Relaxed structures: I-43d Cu15Si4(110) on P63/mmc Zr(0001)

2 cells of Cu15Si4(110) on 15 of Zr(0001), with [1-11] along [5-4-10]; the film is strained by +3.3% and +1.2% in the plane and −1.6% along its normal. The learned potential PET-MAD placed the film on the substrate, for up to three pairs of terminations. DFT then relaxed up to 6 Å on each side of the interface, with the rest of the substrate held and the rest of the film rigid, and the same atoms of each slab alone.

The interface (120 Cu, 32 Si and 75 Zr atoms), relaxed in r2SCAN+rVV10:
227
Lattice="-1.6182 8.4082 0 -16.1816 0 0 0 0 38.4" pbc="T T F"
Zr -14.575 0.934 7.005
Zr -11.339 0.934 7.005
Zr -8.102 0.934 7.005
Zr -4.866 0.934 7.005
Zr -1.63 0.934 7.005
Zr -16.193 3.737 7.005
Zr -12.957 3.737 7.005
Zr -9.72 3.737 7.005
Zr -6.484 3.737 7.005
Zr -3.248 3.737 7.005
Zr -14.575 6.539 7.005
Zr -11.339 6.539 7.005
Zr -8.102 6.539 7.005
Zr -4.866 6.539 7.005
Zr -1.63 6.539 7.005
Zr -16.181 1.866 9.431
Zr -12.944 1.866 9.431
Zr -9.708 1.866 9.431
Zr -6.472 1.866 9.431
Zr -3.236 1.866 9.431
Zr -14.563 4.669 9.431
Zr -11.326 4.669 9.431
Zr -8.09 4.669 9.431
Zr -4.854 4.669 9.431
Zr -1.617 4.669 9.431
Zr -16.181 7.472 9.431
Zr -12.944 7.472 9.431
Zr -9.708 7.472 9.431
Zr -6.472 7.472 9.431
Zr -3.236 7.472 9.431
Zr -14.563 0.934 12.039
Zr -11.327 0.934 12.039
Zr -8.091 0.934 12.039
Zr -4.855 0.934 12.039
Zr -1.618 0.934 12.039
Zr -16.182 3.737 12.039
Zr -12.945 3.737 12.039
Zr -9.709 3.737 12.039
Zr -6.473 3.737 12.039
Zr -3.236 3.737 12.039
Zr -14.563 6.54 12.039
Zr -11.327 6.54 12.039
Zr -8.091 6.54 12.039
Zr -4.854 6.54 12.039
Zr -1.618 6.54 12.039
Zr -4.816 4.543 14.52
Zr -6.515 7.434 14.486
Zr -16.213 7.561 14.543
Zr -12.905 1.805 14.613
Zr -9.663 1.764 14.643
Zr -3.197 1.959 14.61
Zr -14.612 4.639 14.599
Zr -11.317 4.685 14.62
Zr -7.883 4.664 14.596
Zr -1.623 4.766 14.603
Zr -3.356 7.626 14.611
Zr -6.512 1.727 14.738
Zr -16.231 1.984 14.716
Zr -12.841 7.437 14.653
Zr -9.743 7.375 14.685
Zr -9.431 3.759 16.896
Zr -12.974 3.762 17.044
Zr -5.126 6.135 16.981
Zr -14.597 6.67 16.999
Zr -1.801 6.864 16.957
Zr -4.403 0.623 17.064
Zr -3.156 3.895 17.12
Zr -8.062 6.632 17.135
Zr -11.406 0.962 17.239
Zr -14.675 1.152 17.151
Zr -6.197 3.255 17.328
Zr -8.087 0.816 17.387
Zr -16.348 4.126 17.353
Zr -11.24 6.453 17.391
Zr -1.523 1.337 17.491
Cu -10.978 3.138 18.827
Cu -3.776 7.441 18.761
Cu -7.184 5.002 19.006
Cu -16.436 6.524 18.986
Cu -14.392 4.85 19.144
Cu -13.469 0.099 19.174
Cu -5.845 0.853 19.211
Si -4.214 2.565 19.224
Cu -8.498 2.879 19.287
Si -13.06 7.167 19.334
Si -9.613 5.095 19.416
Cu -2.374 5.431 19.378
Si -0.076 0.048 19.52
Cu -9.997 0.894 19.524
Cu -15.668 2.493 19.538
Si -6.053 7.107 19.459
Si -13.142 2.489 19.645
Cu -4.764 4.898 19.652
Cu -8.447 7.129 19.805
Cu -1.957 2.965 19.927
Cu -12.105 4.921 20.036
Cu -3.189 0.713 20.238
Cu -10.793 7.074 20.267
Cu -6.355 2.977 20.444
Si -16.487 4.655 20.438
Si -7.771 0.825 20.504
Cu -14.943 6.598 20.817
Cu -11.996 0.45 21.019
Cu -3.757 6.872 21.032
Cu -11.086 2.766 21.134
Cu -14.735 0.915 21.168
Cu -7.747 5.197 21.29
Cu -14.172 4.006 21.399
Cu -17.403 6.961 21.427
Cu -6.865 8.271 21.428
Cu -4.151 2.718 21.607
Cu -8.607 2.878 21.741
Cu -12.771 6.606 21.715
Cu -1.012 0.663 21.849
Cu -2.331 4.67 21.823
Cu -9.618 0.529 21.927
Cu -10.13 5.048 21.866
Cu -16.346 2.977 22.179
Cu -5.695 6.172 22.317
Cu -9.045 7.378 22.301
Cu -13.05 2.065 22.472
Cu -6.81 1.412 22.663
Si -6.285 3.811 22.654
Cu -15.863 5.413 22.738
Si -15.173 7.926 22.724
Cu -3.25 0.169 22.853
Cu -12.23 4.409 22.949
Si -2.31 2.514 23.122
Si -3.099 6.746 23.219
Si -10.402 2.595 23.311
Si -11.133 6.791 23.266
Cu -4.12 4.503 23.535
Cu -11.401 0.286 23.575
Cu -15.085 1.318 23.682
Cu -7.696 5.604 23.727
Si -14.394 3.705 23.793
Si -7.051 7.97 23.784
Cu -4.707 2.081 23.934
Cu -13.681 6.3 23.96
Cu -17.093 7.304 24.013
Cu -8.146 3.132 24.129
Cu -9.029 0.716 24.216
Cu -1.747 4.92 24.216
Cu -1.511 0.626 24.546
Cu -10.411 4.83 24.546
Cu -12.288 2.429 24.71
Cu -5.006 6.633 24.71
Cu -16.546 2.928 24.854
Cu -9.264 7.132 24.854
Cu -6.129 4.112 25.017
Cu -15.029 8.316 25.017
Cu -6.684 1.105 25.166
Cu -15.584 5.309 25.166
Cu -2.732 2.694 25.52
Cu -11.632 6.898 25.52
Cu -4.037 0.441 25.693
Cu -9.928 2.662 25.687
Cu -12.937 4.645 25.693
Cu -2.646 6.866 25.687
Si -15.729 0.614 25.945
Si -8.448 4.818 25.945
Cu -14.383 2.629 26.027
Cu -7.101 6.833 26.027
Cu -11.229 0.598 26.21
Cu -3.947 4.802 26.21
Si -5.023 2.534 26.436
Si -13.923 6.739 26.436
Si -8.717 0.549 26.505
Si -1.435 4.753 26.505
Cu -7.547 2.749 26.879
Cu -16.447 6.953 26.879
Cu -1.768 0.554 27.019
Cu -10.668 4.758 27.019
Si -12.078 2.769 27.093
Si -4.796 6.973 27.093
Cu -13.484 0.597 27.351
Cu -16.671 2.694 27.393
Cu -6.203 4.801 27.351
Cu -9.389 6.898 27.393
Cu -6.385 0.62 27.608
Cu -15.285 4.824 27.608
Cu -3.04 3.14 27.883
Cu -11.94 7.344 27.883
Cu -3.986 0.769 28.127
Cu -9.71 2.581 28.126
Cu -12.886 4.973 28.127
Cu -2.429 6.785 28.126
Cu -15.717 0.613 28.326
Cu -8.435 4.817 28.326
Cu -14.026 2.707 28.496
Cu -6.745 6.911 28.496
Cu -11.523 1.017 28.701
Cu -5.404 2.81 28.686
Cu -4.242 5.221 28.701
Cu -14.304 7.014 28.686
Cu -8.569 0.439 28.826
Cu -1.288 4.643 28.826
Si -1.859 1.577 29.213
Si -10.759 5.781 29.213
Cu -11.573 3.453 29.633
Cu -4.291 7.657 29.633
Cu -7.688 2.645 29.75
Cu -16.588 6.849 29.75
Si -6.109 0.769 30.024
Cu -15.987 2.63 29.998
Si -15.009 4.973 30.024
Cu -8.705 6.834 29.998
Si -14.274 0.794 30.258
Si -6.992 4.999 30.258
Cu -3.196 3.713 30.39
Cu -12.096 7.917 30.39
Cu -0.472 0.083 30.534
Si -9.899 1.881 30.471
Cu -9.372 4.287 30.534
Si -2.617 6.085 30.471
Cu -3.881 1.328 30.553
Cu -12.78 5.532 30.553
Cu -13.73 3.178 30.857
Cu -6.449 7.382 30.857
Cu -12.13 1.316 31.02
Cu -5.577 3.143 31.003
Cu -4.848 5.521 31.02
Cu -14.477 7.347 31.003
Cu -8.179 0.369 31.172
Cu -0.897 4.573 31.172
Cu -1.691 2.157 31.447
Cu -10.591 6.361 31.447

The strained slab of I-43d Cu15Si4(110) alone (120 Cu and 32 Si atoms), relaxed in r2SCAN+rVV10:
152
Lattice="-1.6182 8.4082 0 -16.1816 0 0 0 0 25.92" pbc="T T F"
Cu -10.951 2.961 6.609
Cu -3.669 7.166 6.609
Cu -14.369 0.5 6.996
Cu -5.323 0.677 7.035
Cu -7.087 4.705 6.994
Cu -14.222 4.881 7.034
Cu -8.568 2.59 7.149
Si -4.082 2.738 7.204
Cu -17.468 6.793 7.15
Si -12.982 6.943 7.203
Cu -10.031 0.566 7.289
Cu -2.75 4.769 7.289
Si -0.574 0.535 7.541
Cu -15.524 2.713 7.532
Si -9.474 4.739 7.54
Cu -8.242 6.917 7.533
Si -13.116 2.608 7.646
Si -5.834 6.812 7.646
Cu -3.065 0.582 8.024
Cu -11.965 4.786 8.025
Si -7.636 0.576 8.101
Si -16.536 4.78 8.1
Cu -1.763 2.64 8.218
Cu -10.662 6.843 8.216
Cu -6.296 2.586 8.258
Cu -15.195 6.789 8.259
Cu -12.243 0.47 8.425
Cu -4.961 4.673 8.425
Cu -10.834 2.584 8.882
Cu -3.552 6.788 8.881
Cu -14.863 1.036 9.223
Cu -7.581 5.235 9.222
Cu -14.158 4.143 9.29
Cu -6.876 8.344 9.29
Cu -4.114 2.49 9.553
Cu -8.463 2.913 9.553
Cu -13.011 6.698 9.553
Cu -17.362 7.122 9.553
Cu -9.487 0.488 9.704
Cu -2.202 4.696 9.704
Cu -1.064 0.696 9.898
Cu -9.962 4.898 9.898
Cu -16.286 3.091 10.116
Cu -9.004 7.293 10.116
Cu -12.897 2.124 10.188
Cu -5.615 6.326 10.189
Cu -6.877 1.323 10.517
Si -6.202 3.719 10.469
Cu -15.779 5.528 10.517
Si -15.102 7.924 10.469
Cu -3.305 0.268 10.798
Cu -12.204 4.473 10.796
Si -2.272 2.566 11.041
Si -11.171 6.769 11.042
Si -10.362 2.607 11.131
Si -3.08 6.811 11.13
Cu -11.371 0.33 11.339
Cu -4.088 4.533 11.338
Cu -14.931 1.389 11.622
Si -14.346 3.747 11.637
Cu -7.65 5.592 11.621
Si -7.064 7.95 11.637
Cu -4.744 2.144 11.857
Cu -13.645 6.348 11.856
Cu -8.113 3.118 11.965
Cu -17.013 7.323 11.965
Cu -9.005 0.724 12.066
Cu -1.723 4.928 12.066
Cu -1.487 0.634 12.396
Cu -10.387 4.838 12.396
Cu -12.264 2.437 12.559
Cu -4.982 6.641 12.559
Cu -16.522 2.936 12.703
Cu -9.24 7.14 12.703
Cu -6.105 4.12 12.867
Cu -15.005 8.324 12.867
Cu -6.66 1.113 13.015
Cu -15.56 5.317 13.015
Cu -2.708 2.701 13.369
Cu -11.608 6.906 13.369
Cu -4.013 0.449 13.543
Cu -9.904 2.67 13.537
Cu -12.913 4.653 13.543
Cu -2.622 6.874 13.537
Si -15.705 0.622 13.795
Si -8.424 4.826 13.795
Cu -14.359 2.636 13.877
Cu -7.077 6.84 13.877
Cu -11.204 0.606 14.059
Cu -3.923 4.81 14.059
Si -4.999 2.542 14.285
Si -13.899 6.746 14.285
Si -8.693 0.557 14.354
Si -1.411 4.761 14.354
Cu -7.523 2.756 14.728
Cu -16.423 6.96 14.728
Cu -1.744 0.561 14.869
Si -12.053 2.777 14.943
Cu -10.644 4.766 14.869
Si -4.772 6.981 14.943
Cu -13.46 0.605 15.2
Cu -16.647 2.702 15.243
Cu -6.178 4.809 15.2
Cu -9.365 6.906 15.243
Cu -6.361 0.628 15.458
Cu -15.261 4.832 15.458
Cu -3.015 3.148 15.732
Cu -11.915 7.352 15.732
Cu -3.962 0.777 15.977
Cu -9.686 2.589 15.976
Cu -12.862 4.981 15.977
Cu -2.405 6.793 15.976
Cu -15.693 0.621 16.176
Cu -8.411 4.825 16.176
Cu -14.002 2.714 16.345
Cu -6.721 6.918 16.345
Cu -5.38 2.817 16.536
Cu -14.28 7.021 16.536
Cu -11.499 1.025 16.551
Cu -4.217 5.229 16.551
Cu -8.545 0.446 16.675
Cu -1.264 4.65 16.675
Si -1.835 1.584 17.062
Si -10.735 5.788 17.062
Cu -11.549 3.461 17.483
Cu -4.267 7.665 17.483
Cu -7.664 2.653 17.6
Cu -16.564 6.857 17.6
Cu -15.963 2.638 17.848
Cu -8.681 6.842 17.848
Si -6.085 0.777 17.873
Si -14.985 4.981 17.873
Si -14.25 0.802 18.108
Si -6.968 5.006 18.108
Cu -3.172 3.721 18.24
Cu -12.072 7.925 18.24
Si -9.875 1.889 18.321
Si -2.593 6.093 18.321
Cu -0.448 0.091 18.384
Cu -3.857 1.335 18.402
Cu -9.348 4.295 18.384
Cu -12.756 5.539 18.402
Cu -13.706 3.186 18.706
Cu -6.425 7.39 18.706
Cu -12.106 1.324 18.87
Cu -5.553 3.151 18.852
Cu -4.824 5.528 18.87
Cu -14.453 7.355 18.852
Cu -8.155 0.377 19.021
Cu -17.054 4.581 19.021
Cu -1.667 2.165 19.297
Cu -10.567 6.369 19.297
